Relaxed structures from a DFT study of an O dangling bond (backed by three Hf) near the interface of amorphous HfO2 on monolayer MoS2

They can include metastable forms and reference structures, such as a clean host or a free molecule. Learned potentials proposed many of the starting structures, and made any amorphous part.

A periodic cell (H7Hf46Mo16O96S32, charge -1), relaxed in r2SCAN+rVV10:
197
Lattice="12.6898 0 0 0 10.9897 0 0 0 19.6023" pbc="T T T"
S 1.356 1.329 1.527
S 4.499 1.334 1.528
S 7.673 1.325 1.483
S 10.88 1.331 1.513
S 6.084 4.073 1.504
S 9.288 4.058 1.49
S 12.47 4.064 1.507
S 1.361 6.821 1.509
S 4.489 6.839 1.548
S 7.676 6.824 1.472
S 10.875 6.809 1.458
S 2.945 9.586 1.52
S 6.088 9.578 1.528
S 9.276 9.585 1.466
S 12.479 9.582 1.473
S 2.926 4.071 1.553
Mo 9.269 0.414 3.041
Mo 7.688 3.161 3.04
Mo 9.273 5.909 3.018
Mo 12.455 5.907 3.048
Mo 7.69 8.651 3.033
Mo 10.878 8.65 3.003
Mo 2.926 0.415 3.097
Mo 6.099 0.416 3.073
Mo 12.455 0.401 3.067
Mo 1.344 3.153 3.1
Mo 4.52 3.16 3.093
Mo 10.871 3.167 3.066
Mo 2.929 5.907 3.096
Mo 6.106 5.91 3.058
Mo 1.353 8.653 3.058
Mo 4.518 8.663 3.093
S 1.32 1.31 4.642
S 7.691 1.338 4.609
S 10.839 1.323 4.614
S 6.126 4.084 4.618
S 9.27 4.093 4.598
S 12.441 4.097 4.628
S 1.336 6.827 4.631
S 4.535 6.822 4.639
S 7.705 6.828 4.591
S 10.846 6.827 4.567
S 9.291 9.544 4.551
S 12.446 9.543 4.586
S 2.922 9.563 4.645
S 6.127 9.569 4.634
S 4.522 1.326 4.65
S 2.941 4.076 4.663
H 9.011 10.112 6.669
H 11.243 7.442 7.001
H 9.014 3.426 7.148
O 2.466 2.034 7.212
O 12.062 2.583 7.331
O 11.909 10.671 7.265
O 9.15 10.794 7.335
H 6.285 5.459 7.425
O 12.13 7.519 7.374
Hf 10.726 1.197 7.533
O 6.685 6.338 7.55
O 1.584 4.774 7.609
O 3.628 6.649 7.609
O 5.313 3.896 7.77
O 4.299 9.8 7.817
O 8.936 2.83 7.914
O 1.9 9.78 7.969
O 5.151 1.105 8.249
Hf 3.085 0.518 8.312
Hf 1.038 2.862 8.341
Hf 3.588 4.759 8.264
O 11.012 4.993 8.352
Hf 12.655 9.294 8.419
O 7.547 8.996 8.471
Hf 0.094 5.828 8.576
Hf 6.575 2.609 8.652
Hf 3.257 8.225 8.659
Hf 5.965 10.229 8.85
O 1.294 7.516 9.067
O 7.484 0.697 9.225
O 1.037 1.124 9.301
Hf 7.182 7.064 9.271
O 10.461 0.731 9.427
O 9.098 6.45 9.421
O 10.693 8.869 9.402
Hf 9.083 10.079 9.399
O 7.447 4.437 9.548
O 2.978 3.221 9.563
Hf 9.586 4.417 9.616
O 5.281 8.103 9.592
O 0.606 4.269 9.927
O 3.675 5.598 10.137
O 3.164 0.178 10.31
O 12.172 6.556 10.436
O 0.448 9.709 10.363
O 5.926 2.563 10.51
O 11.115 3.216 10.572
O 3.053 8.292 10.797
O 8.427 8.565 10.842
O 5.79 10.6 10.781
Hf 10.201 7.375 10.943
O 8.549 2.682 10.977
O 6.493 6.258 11.104
Hf 1.158 0.531 11.2
Hf 0.868 7.929 11.192
Hf 10.303 1.589 11.307
O 8.857 10.964 11.295
Hf 7.092 1.098 11.428
Hf 2.889 4.033 11.423
O 10.241 5.357 11.384
Hf 4.6 6.959 11.359
Hf 6.817 4.191 11.548
Hf 12.182 4.694 11.649
Hf 4.033 10.193 11.851
O 1.497 5.503 11.96
O 1.789 2.322 12.083
O 11.641 8.281 12.107
O 12.039 0.79 12.18
O 4.846 4.349 12.246
O 5.255 8.628 12.485
O 2.078 10.272 12.499
Hf 8.252 9.33 12.765
O 4.542 0.631 13.044
O 6.841 2.483 13.009
O 8.175 4.72 13.015
O 9.284 7.426 12.973
O 1.498 7.917 13.051
O 3.763 6.607 13.216
O 7.145 10.929 13.191
O 9.8 1.741 13.276
O 12.316 3.598 13.357
O 9.958 9.879 13.471
O 2.763 4.068 13.663
O 12.191 6.173 13.671
Hf 1.769 6.109 14.014
Hf 11.17 0.395 14.135
Hf 1.322 2.625 14.146
Hf 11.063 7.976 14.06
O 6.016 6.014 14.216
Hf 8.529 3.06 14.265
Hf 8.067 6.324 14.387
Hf 5.097 7.849 14.378
O 7.227 8.357 14.412
Hf 1.601 9.486 14.396
Hf 5.883 0.897 14.466
Hf 4.618 4.536 14.452
O 12.267 9.649 14.494
O 1.726 0.57 14.673
O 3.538 9.085 14.861
O 4.772 2.543 15.11
O 9.99 6.21 15.129
Hf 11.545 4.831 15.226
O 12.449 1.784 15.342
O 0.918 4.586 15.334
O 1.3 7.56 15.396
O 7.494 1.859 15.512
O 10.176 3.308 15.458
O 7.806 4.56 15.495
O 3.375 5.81 15.519
O 5.662 10.297 15.644
O 10.169 0.591 15.792
O 10.057 8.745 15.778
O 2.26 2.626 16.108
O 5.255 7.817 16.415
O 11.948 6.548 16.497
O 7.858 6.94 16.465
O 5.277 4.537 16.587
Hf 1.262 0.736 16.72
Hf 7.135 8.903 16.733
O 1.624 9.695 16.653
Hf 3.889 9.537 16.858
Hf 11.214 2.087 17.037
O 8.057 10.632 17.015
Hf 4.218 2.489 17.077
O 11.83 4.078 17.182
Hf 10.084 7.201 17.151
O 3.329 0.557 17.3
Hf 1.219 4.006 17.301
Hf 7.192 5.099 17.314
Hf 0.77 7.744 17.271
Hf 10.19 10.181 17.331
O 12.049 0.145 17.399
Hf 7.736 1.61 17.479
Hf 3.79 6.023 17.464
O 3.058 7.941 17.823
O 5.787 1.574 17.893
O 1.613 5.945 17.877
O 0.56 2.224 18.026
O 11.579 8.509 17.966
O 3.25 4.017 18.062
O 8.895 8.623 18.081
O 9.711 1.318 18.188
O 7.778 3.473 18.164
O 9.168 5.642 18.2
O 5.637 9.556 18.161
O 5.677 6.097 18.524
H 5.791 10.473 18.451
H 9.556 4.848 18.583
H 5.859 6.87 19.07

A periodic cell (H7Hf46Mo16O96S32, net moment 1 μB), relaxed in r2SCAN+rVV10:
197
Lattice="12.6898 0 0 0 10.9897 0 0 0 19.6023" pbc="T T T"
S 1.381 1.366 1.53
S 4.523 1.373 1.532
S 7.697 1.363 1.484
S 10.905 1.37 1.516
S 6.108 4.112 1.509
S 9.315 4.096 1.497
S 12.496 4.1 1.512
S 10.9 6.844 1.464
S 1.386 6.857 1.511
S 7.698 6.863 1.479
S 2.971 9.624 1.521
S 6.114 9.619 1.532
S 9.304 9.621 1.472
S 12.505 9.618 1.475
S 2.952 4.109 1.557
S 4.516 6.877 1.55
Mo 9.294 0.452 3.041
Mo 7.713 3.199 3.043
Mo 9.296 5.947 3.024
Mo 7.716 8.689 3.036
Mo 10.904 8.687 3.007
Mo 12.479 0.437 3.068
Mo 2.951 0.452 3.099
Mo 6.123 0.456 3.076
Mo 1.369 3.19 3.104
Mo 4.544 3.198 3.096
Mo 10.897 3.204 3.071
Mo 2.954 5.945 3.099
Mo 6.13 5.949 3.063
Mo 12.48 5.943 3.053
Mo 1.379 8.689 3.058
Mo 4.543 8.701 3.095
S 1.344 1.345 4.643
S 7.716 1.376 4.611
S 10.862 1.356 4.617
S 6.151 4.121 4.622
S 9.294 4.129 4.604
S 12.467 4.133 4.633
S 1.362 6.864 4.634
S 4.559 6.861 4.643
S 7.728 6.868 4.597
S 10.871 6.864 4.569
S 2.947 9.6 4.646
S 6.152 9.609 4.636
S 9.317 9.582 4.552
S 12.474 9.579 4.587
S 4.546 1.364 4.654
S 2.966 4.114 4.667
H 9 10.109 6.671
H 11.245 7.444 6.967
H 8.991 3.411 7.147
O 2.471 2.046 7.221
O 12.041 2.578 7.33
O 11.881 10.667 7.26
O 9.126 10.789 7.343
H 6.273 5.435 7.416
O 12.121 7.52 7.367
Hf 10.703 1.195 7.532
O 6.684 6.308 7.544
O 1.569 4.769 7.607
O 3.618 6.629 7.622
O 5.306 3.88 7.781
O 4.286 9.802 7.818
O 8.92 2.82 7.917
O 1.884 9.786 7.963
Hf 3.077 0.525 8.317
O 5.146 1.097 8.262
Hf 1.016 2.859 8.334
Hf 3.573 4.734 8.261
O 10.998 4.991 8.341
Hf 12.638 9.295 8.406
O 7.54 8.978 8.475
Hf 0.081 5.827 8.563
Hf 3.232 8.227 8.632
Hf 6.568 2.595 8.656
Hf 5.956 10.215 8.847
O 1.276 7.517 9.06
O 7.475 0.678 9.242
O 1.02 1.117 9.293
Hf 7.18 7.042 9.257
O 10.443 0.722 9.431
O 9.093 6.437 9.415
O 10.684 8.854 9.405
Hf 9.075 10.064 9.398
O 2.959 3.204 9.575
O 7.448 4.414 9.558
Hf 9.584 4.406 9.603
O 5.275 8.089 9.572
O 0.573 4.26 9.905
O 3.678 5.563 10.148
O 3.149 0.189 10.322
O 12.171 6.548 10.44
O 0.427 9.709 10.359
O 5.928 2.542 10.524
O 11.098 3.197 10.572
O 3.038 8.302 10.765
O 8.42 8.544 10.847
O 5.771 10.576 10.784
Hf 10.195 7.36 10.932
O 8.532 2.657 11.006
O 6.48 6.229 11.099
Hf 1.146 0.528 11.188
Hf 0.858 7.936 11.179
Hf 10.286 1.573 11.311
Hf 4.597 6.975 11.296
O 8.849 10.939 11.307
Hf 7.082 1.069 11.431
Hf 2.908 4.009 11.432
O 10.234 5.345 11.376
Hf 6.824 4.166 11.555
Hf 12.176 4.677 11.63
Hf 4.016 10.192 11.858
O 1.484 5.455 11.963
O 1.769 2.314 12.089
O 11.628 8.271 12.114
O 12.028 0.778 12.191
O 4.857 4.255 12.274
O 5.218 8.605 12.491
O 2.055 10.258 12.493
Hf 8.245 9.303 12.762
O 8.188 4.677 13.032
O 9.27 7.403 12.984
O 1.497 7.901 13.042
O 4.526 0.613 13.071
O 6.844 2.437 13.054
O 3.741 6.557 13.135
O 7.126 10.887 13.193
O 9.793 1.712 13.294
O 12.296 3.599 13.37
O 9.948 9.858 13.486
O 2.76 4.045 13.678
O 12.185 6.175 13.673
Hf 1.767 6.087 13.991
Hf 11.172 0.373 14.127
Hf 1.308 2.614 14.138
Hf 11.052 7.962 14.052
O 6.012 5.955 14.188
Hf 8.526 3.018 14.293
Hf 5.011 7.748 14.332
Hf 4.624 4.476 14.434
Hf 8.05 6.288 14.374
O 7.174 8.315 14.399
Hf 1.597 9.474 14.386
Hf 5.891 0.889 14.464
O 12.255 9.617 14.526
O 1.708 0.56 14.667
O 3.55 9.104 14.846
O 4.79 2.518 15.136
O 9.979 6.193 15.143
Hf 11.549 4.811 15.197
O 12.441 1.779 15.35
O 0.922 4.59 15.332
O 1.328 7.547 15.393
O 10.181 3.289 15.467
O 7.804 4.534 15.511
O 3.429 5.85 15.469
O 7.533 1.78 15.577
O 5.708 10.313 15.695
O 10.182 0.56 15.803
O 9.987 8.743 15.803
O 2.262 2.621 16.106
O 5.223 7.785 16.373
O 11.94 6.576 16.466
O 7.844 6.926 16.461
O 5.284 4.522 16.597
Hf 7.046 8.847 16.625
O 1.627 9.696 16.646
Hf 1.279 0.744 16.715
Hf 3.88 9.537 16.852
Hf 11.223 2.109 17.037
Hf 4.227 2.49 17.099
Hf 10.108 7.193 17.102
O 11.828 4.101 17.168
O 8.077 10.511 17.166
O 3.341 0.552 17.295
Hf 1.221 4.007 17.295
Hf 7.191 5.09 17.322
Hf 0.798 7.749 17.253
Hf 10.275 10.203 17.336
O 12.083 0.144 17.409
Hf 3.799 6.026 17.44
Hf 7.742 1.601 17.552
O 1.612 5.953 17.84
O 3.043 7.94 17.803
O 5.795 1.611 17.942
O 0.546 2.234 18.014
O 3.245 4.032 18.046
O 11.522 8.507 17.956
O 7.853 3.463 18.148
O 8.759 8.739 18.121
O 9.738 1.277 18.189
O 5.612 9.431 18.156
O 9.117 5.75 18.255
O 5.674 6.111 18.505
H 5.819 10.277 18.577
H 9.513 5.022 18.75
H 5.85 6.889 19.049

A periodic cell (H7Hf46Mo16O96S32, charge +1), relaxed in r2SCAN+rVV10:
197
Lattice="12.6898 0 0 0 10.9897 0 0 0 19.6023" pbc="T T T"
S 1.352 1.299 1.531
S 4.49 1.303 1.535
S 7.664 1.296 1.484
S 10.873 1.301 1.511
S 6.073 4.045 1.507
S 9.277 4.03 1.488
S 12.467 4.034 1.511
S 1.357 6.789 1.523
S 7.669 6.793 1.476
S 10.868 6.781 1.464
S 6.077 9.542 1.535
S 9.269 9.546 1.47
S 12.474 9.547 1.482
S 2.936 9.552 1.535
S 2.92 4.042 1.562
S 4.483 6.803 1.557
Mo 9.262 0.384 3.03
Mo 7.679 3.132 3.034
Mo 9.263 5.88 3.015
Mo 7.684 8.621 3.031
Mo 10.868 8.621 3.004
Mo 2.917 0.385 3.104
Mo 6.09 0.384 3.07
Mo 12.447 0.372 3.065
Mo 1.337 3.12 3.104
Mo 4.512 3.129 3.096
Mo 10.86 3.137 3.057
Mo 2.923 5.874 3.107
Mo 6.099 5.879 3.06
Mo 12.443 5.875 3.051
Mo 1.342 8.62 3.068
Mo 4.51 8.629 3.1
S 9.283 9.521 4.549
S 1.314 1.282 4.64
S 4.519 1.295 4.646
S 7.688 1.307 4.598
S 10.831 1.295 4.602
S 6.123 4.051 4.615
S 9.263 4.062 4.589
S 12.427 4.062 4.621
S 1.324 6.791 4.632
S 4.532 6.787 4.642
S 7.7 6.798 4.589
S 10.836 6.797 4.564
S 2.917 9.53 4.645
S 6.124 9.539 4.63
S 12.431 9.518 4.584
S 2.932 4.039 4.662
H 9.039 10.105 6.694
H 11.171 7.448 7.103
O 2.455 2.032 7.177
H 9.042 3.435 7.165
O 11.892 10.667 7.236
O 12.062 2.582 7.289
O 9.142 10.817 7.334
H 6.292 5.464 7.43
O 12.097 7.527 7.363
O 6.7 6.343 7.531
Hf 10.724 1.201 7.561
O 1.583 4.785 7.588
O 3.623 6.662 7.591
O 5.313 3.907 7.759
O 4.296 9.818 7.808
O 8.952 2.824 7.916
O 1.894 9.799 7.952
O 5.15 1.118 8.243
Hf 3.083 0.533 8.311
Hf 1.028 2.874 8.322
Hf 3.589 4.771 8.262
O 11.008 5.001 8.34
Hf 12.648 9.304 8.413
O 7.551 9.005 8.47
Hf 0.091 5.84 8.569
Hf 3.249 8.242 8.642
Hf 6.573 2.616 8.656
Hf 5.964 10.238 8.849
O 1.284 7.536 9.047
O 7.485 0.706 9.232
O 1.026 1.139 9.287
Hf 7.186 7.07 9.262
O 10.479 0.723 9.447
O 9.1 6.456 9.422
O 10.69 8.871 9.396
Hf 9.082 10.083 9.411
O 2.968 3.222 9.542
O 7.452 4.437 9.544
Hf 9.589 4.425 9.617
O 5.281 8.113 9.576
O 0.594 4.276 9.899
O 3.682 5.594 10.135
O 3.155 0.193 10.309
O 12.179 6.563 10.436
O 0.439 9.724 10.356
O 5.926 2.572 10.515
O 11.117 3.216 10.569
O 3.047 8.306 10.777
O 8.43 8.572 10.846
O 5.782 10.609 10.78
Hf 10.203 7.38 10.944
O 8.548 2.691 10.993
O 6.488 6.26 11.093
Hf 1.151 0.543 11.19
Hf 0.867 7.947 11.186
Hf 10.3 1.598 11.322
Hf 4.6 6.982 11.335
O 8.858 10.971 11.306
Hf 7.089 1.102 11.432
Hf 2.905 4.027 11.422
O 10.247 5.362 11.384
Hf 6.824 4.199 11.55
Hf 12.189 4.694 11.637
Hf 4.029 10.21 11.854
O 1.501 5.487 11.954
O 1.781 2.335 12.078
O 11.64 8.289 12.113
O 12.039 0.798 12.199
O 4.854 4.328 12.256
O 5.245 8.634 12.487
O 2.069 10.283 12.493
Hf 8.254 9.335 12.769
O 6.846 2.483 13.027
O 8.179 4.726 13.029
O 9.283 7.432 12.983
O 1.507 7.922 13.043
O 4.537 0.643 13.053
O 3.767 6.601 13.191
O 7.138 10.927 13.192
O 9.805 1.746 13.296
O 12.314 3.617 13.366
O 9.957 9.886 13.491
O 2.767 4.07 13.666
O 12.201 6.192 13.683
Hf 1.776 6.111 14.002
Hf 11.179 0.398 14.141
Hf 1.322 2.636 14.142
Hf 11.064 7.986 14.062
O 6.024 6.006 14.223
Hf 8.533 3.067 14.274
Hf 4.626 4.529 14.443
Hf 8.07 6.329 14.394
Hf 5.076 7.827 14.363
O 7.217 8.362 14.421
Hf 1.607 9.492 14.389
Hf 5.888 0.915 14.462
O 12.27 9.649 14.515
O 1.724 0.581 14.674
O 3.554 9.112 14.857
O 4.785 2.553 15.126
O 9.996 6.227 15.144
Hf 11.555 4.845 15.222
O 0.927 4.601 15.34
O 12.453 1.794 15.351
O 1.326 7.568 15.394
O 7.507 1.86 15.532
O 10.187 3.318 15.472
O 7.825 4.57 15.52
O 3.401 5.831 15.508
O 5.687 10.328 15.677
O 10.176 0.602 15.816
O 10.038 8.763 15.804
O 2.268 2.636 16.115
O 5.26 7.833 16.406
O 11.957 6.572 16.508
O 7.864 6.961 16.488
O 5.287 4.543 16.611
Hf 1.282 0.749 16.72
Hf 7.123 8.916 16.69
O 1.64 9.709 16.654
Hf 3.897 9.55 16.858
Hf 11.223 2.111 17.041
Hf 4.229 2.501 17.09
O 8.062 10.628 17.078
O 11.84 4.099 17.189
Hf 10.092 7.205 17.159
O 3.34 0.569 17.311
Hf 1.229 4.018 17.303
Hf 7.193 5.114 17.327
Hf 0.802 7.757 17.264
Hf 10.207 10.189 17.344
O 12.059 0.158 17.405
Hf 7.739 1.628 17.495
Hf 3.801 6.03 17.457
O 3.07 7.953 17.831
O 5.795 1.591 17.927
O 1.629 5.956 17.877
O 0.563 2.235 18.035
O 11.599 8.523 17.974
O 3.257 4.029 18.078
O 8.927 8.642 18.129
O 9.723 1.342 18.211
O 7.776 3.489 18.198
O 9.177 5.657 18.226
O 5.648 9.544 18.174
O 5.681 6.147 18.54
H 5.816 10.461 18.454
H 9.577 4.842 18.55
H 5.856 7.006 18.945

A periodic cell (H7Hf46Mo16O96S32, net moment 1 μB), relaxed in r2SCAN+rVV10:
197
Lattice="12.6898 0 0 0 10.9897 0 0 0 19.6023" pbc="T T T"
S 1.357 1.313 1.525
S 4.497 1.318 1.529
S 7.67 1.311 1.48
S 10.878 1.315 1.507
S 9.284 4.044 1.485
S 12.471 4.048 1.505
S 6.081 4.06 1.503
S 1.362 6.804 1.514
S 7.674 6.808 1.471
S 10.874 6.795 1.457
S 2.943 9.568 1.526
S 6.085 9.559 1.528
S 9.275 9.565 1.463
S 12.479 9.564 1.474
S 2.926 4.056 1.556
S 4.489 6.82 1.551
Mo 9.268 0.399 3.03
Mo 7.686 3.147 3.033
Mo 9.27 5.895 3.012
Mo 12.45 5.891 3.046
Mo 7.69 8.636 3.028
Mo 10.875 8.636 2.999
Mo 2.924 0.399 3.097
Mo 6.097 0.4 3.068
Mo 12.453 0.386 3.061
Mo 1.343 3.135 3.098
Mo 4.518 3.144 3.091
Mo 10.867 3.152 3.057
Mo 2.928 5.89 3.1
Mo 6.105 5.895 3.056
Mo 1.349 8.636 3.06
Mo 4.516 8.645 3.094
S 9.29 9.533 4.545
S 1.319 1.295 4.636
S 4.523 1.31 4.644
S 7.693 1.322 4.598
S 10.837 1.308 4.603
S 6.127 4.067 4.613
S 9.269 4.078 4.589
S 12.435 4.078 4.62
S 1.331 6.808 4.628
S 4.537 6.804 4.638
S 7.705 6.813 4.586
S 10.843 6.812 4.561
S 2.922 9.546 4.641
S 12.44 9.531 4.581
S 6.129 9.554 4.628
S 2.938 4.056 4.658
H 9.028 10.106 6.684
H 11.191 7.44 7.078
O 2.457 2.028 7.189
H 9.033 3.432 7.16
O 11.899 10.665 7.247
O 12.064 2.58 7.304
O 9.145 10.809 7.332
H 6.292 5.463 7.43
O 12.107 7.52 7.37
O 6.696 6.342 7.538
Hf 10.727 1.198 7.551
O 1.584 4.779 7.597
O 3.625 6.657 7.594
O 5.313 3.902 7.761
O 4.297 9.807 7.812
O 8.946 2.825 7.914
O 1.896 9.787 7.957
O 5.149 1.111 8.244
Hf 3.082 0.523 8.311
Hf 1.034 2.867 8.33
Hf 3.588 4.766 8.262
O 11.01 4.995 8.346
Hf 12.651 9.296 8.416
O 7.548 9.002 8.469
Hf 0.092 5.832 8.575
Hf 6.573 2.613 8.655
Hf 3.254 8.231 8.652
Hf 5.963 10.234 8.85
O 1.288 7.525 9.055
O 7.484 0.703 9.227
O 1.031 1.131 9.293
Hf 7.184 7.069 9.268
O 10.473 0.725 9.439
O 9.099 6.453 9.422
O 10.689 8.87 9.397
Hf 9.081 10.082 9.407
O 2.974 3.221 9.548
O 7.449 4.437 9.544
Hf 9.587 4.421 9.619
O 5.28 8.107 9.584
O 0.602 4.272 9.914
O 3.676 5.599 10.131
O 3.159 0.182 10.307
O 12.175 6.56 10.436
O 0.443 9.715 10.357
O 5.923 2.568 10.511
O 11.116 3.216 10.57
O 3.05 8.295 10.789
O 8.427 8.569 10.843
O 5.786 10.606 10.781
Hf 10.201 7.378 10.945
O 8.548 2.688 10.983
O 6.491 6.26 11.098
Hf 1.153 0.536 11.196
Hf 0.867 7.937 11.19
Hf 10.302 1.594 11.317
O 8.857 10.969 11.3
Hf 7.09 1.102 11.431
Hf 2.892 4.029 11.42
O 10.243 5.359 11.385
Hf 4.598 6.965 11.352
Hf 6.819 4.196 11.549
Hf 12.185 4.694 11.647
Hf 4.03 10.2 11.852
O 1.499 5.497 11.956
O 1.786 2.327 12.079
O 11.639 8.286 12.109
O 12.038 0.793 12.189
O 4.847 4.35 12.246
O 5.251 8.63 12.484
O 2.072 10.277 12.495
Hf 8.252 9.334 12.768
O 4.538 0.636 13.047
O 6.84 2.487 13.015
O 8.173 4.725 13.022
O 9.283 7.43 12.977
O 1.499 7.92 13.047
O 3.764 6.608 13.211
O 7.141 10.931 13.192
O 9.8 1.744 13.286
O 12.315 3.602 13.36
O 9.956 9.883 13.482
O 2.765 4.068 13.662
O 12.192 6.179 13.671
Hf 1.771 6.11 14.009
Hf 11.171 0.398 14.143
Hf 1.322 2.628 14.145
Hf 11.064 7.98 14.062
O 6.018 6.014 14.221
Hf 8.53 3.066 14.27
Hf 4.62 4.535 14.449
Hf 8.068 6.329 14.391
Hf 5.09 7.845 14.373
O 7.224 8.362 14.417
Hf 1.603 9.49 14.393
Hf 5.883 0.906 14.464
O 12.267 9.65 14.505
O 1.727 0.574 14.676
O 3.545 9.098 14.859
O 4.777 2.55 15.118
O 9.991 6.218 15.135
Hf 11.548 4.837 15.224
O 12.451 1.788 15.35
O 0.92 4.591 15.334
O 1.312 7.563 15.394
O 7.496 1.863 15.518
O 10.179 3.313 15.464
O 7.812 4.567 15.508
O 3.38 5.813 15.517
O 5.673 10.312 15.659
O 10.169 0.598 15.805
O 10.051 8.755 15.793
O 2.264 2.631 16.112
O 5.258 7.826 16.413
O 11.952 6.561 16.493
O 7.86 6.952 16.477
O 5.28 4.542 16.601
Hf 1.266 0.741 16.723
Hf 7.133 8.914 16.716
O 1.63 9.701 16.654
Hf 3.891 9.543 16.858
Hf 11.218 2.098 17.041
O 8.06 10.637 17.047
Hf 4.221 2.494 17.083
O 11.834 4.089 17.185
Hf 10.088 7.203 17.156
O 3.332 0.562 17.309
Hf 1.222 4.012 17.3
Hf 7.19 5.109 17.32
Hf 0.78 7.75 17.266
Hf 10.199 10.186 17.338
O 12.052 0.153 17.414
Hf 7.738 1.622 17.482
Hf 3.793 6.026 17.461
O 3.065 7.947 17.831
O 5.791 1.581 17.909
O 1.617 5.951 17.882
O 0.564 2.233 18.035
O 11.59 8.511 17.977
O 3.253 4.022 18.074
O 8.909 8.629 18.104
O 9.714 1.338 18.204
O 7.768 3.485 18.186
O 9.173 5.648 18.214
O 5.642 9.556 18.169
H 5.801 10.478 18.441
O 5.676 6.127 18.537
H 9.565 4.835 18.55
H 5.855 6.966 18.979
